Relaxed crystal structures

LiRuIn2 (F-43m), relaxed in r2SCAN:
{"group": "F-43m", "cell": {"a": 6.506}, "sites": [["Ru", "4a", 0, 0, 0], ["Li", "4c", 0.25, 0.25, 0.25], ["In", "4b", 0.5, 0.5, 0.5], ["In", "4d", 0.75, 0.75, 0.75]]}

LiRuIn2 (Fm-3m), relaxed in PBE:
{"group": "Fm-3m", "cell": {"a": 6.522}, "sites": [["Li", "4b", 0.5, 0.5, 0.5], ["Ru", "4a", 0, 0, 0], ["In", "8c", 0.25, 0.25, 0.25]]}

LiTi2Mo (Fm-3m), relaxed in r2SCAN:
{"group": "Fm-3m", "cell": {"a": 6.276}, "sites": [["Li", "4b", 0.5, 0.5, 0.5], ["Mo", "4a", 0, 0, 0], ["Ti", "8c", 0.25, 0.25, 0.25]]}

LiSc2Ru (Fm-3m), relaxed in r2SCAN:
{"group": "Fm-3m", "cell": {"a": 6.519}, "sites": [["Li", "4b", 0.5, 0.5, 0.5], ["Ru", "4a", 0, 0, 0], ["Sc", "8c", 0.25, 0.25, 0.25]]}

LiPbBi2 (P4/mmm), relaxed in r2SCAN:
{"group": "P4/mmm", "cell": {"a": 3.414, "c": 9.479}, "sites": [["Li", "1a", 0, 0, 0], ["Pb", "1b", 0, 0, 0.5], ["Bi", "2h", 0.5, 0.5, 0.2122]]}

Li2IrSn (F-43m), relaxed in r2SCAN:
{"group": "F-43m", "cell": {"a": 6.237}, "sites": [["Li", "4a", 0, 0, 0], ["Li", "4c", 0.25, 0.25, 0.25], ["Ir", "4b", 0.5, 0.5, 0.5], ["Sn", "4d", 0.75, 0.75, 0.75]]}

Li2RuN (P6/mmm), relaxed in PBE:
{"group": "P6/mmm", "cell": {"a": 3.653, "c": 3.789}, "sites": [["N", "1a", 0, 0, 0], ["Ru", "1b", 0, 0, 0.5], ["Li", "2c", "1/3", "2/3", 0]]}

Li2ZnH (R-3m), relaxed in r2SCAN:
{"group": "R-3m", "cell": {"a": 2.733, "c": 21.001}, "sites": [["Zn", "3a", 0, 0, 0], ["H", "3b", 0, 0, 0.5], ["Li", "6c", 0, 0, 0.2221]]}

LiSnSb2 (R-3m), relaxed in r2SCAN:
{"group": "R-3m", "cell": {"a": 4.338, "c": 18.587}, "sites": [["Sn", "3a", 0, 0, 0], ["Li", "3b", 0, 0, 0.5], ["Sb", "6c", 0, 0, 0.2372]]}

LiLa2Ru (Fm-3m), relaxed in r2SCAN:
{"group": "Fm-3m", "cell": {"a": 7.276}, "sites": [["Li", "4b", 0.5, 0.5, 0.5], ["Ru", "4a", 0, 0, 0], ["La", "8c", 0.25, 0.25, 0.25]]}

LiRuGa2 (P4/mmm), relaxed in r2SCAN:
{"group": "P4/mmm", "cell": {"a": 3.114, "c": 5.627}, "sites": [["Ru", "1a", 0, 0, 0], ["Li", "1b", 0, 0, 0.5], ["Ga", "2h", 0.5, 0.5, 0.2446]]}

LiRuAl2 (Fm-3m), relaxed in PBE:
{"group": "Fm-3m", "cell": {"a": 6.029}, "sites": [["Li", "4b", 0.5, 0.5, 0.5], ["Ru", "4a", 0, 0, 0], ["Al", "8c", 0.25, 0.25, 0.25]]}

Li2RhGe (F-43m), relaxed in r2SCAN:
{"group": "F-43m", "cell": {"a": 5.917}, "sites": [["Li", "4a", 0, 0, 0], ["Li", "4c", 0.25, 0.25, 0.25], ["Rh", "4b", 0.5, 0.5, 0.5], ["Ge", "4d", 0.75, 0.75, 0.75]]}
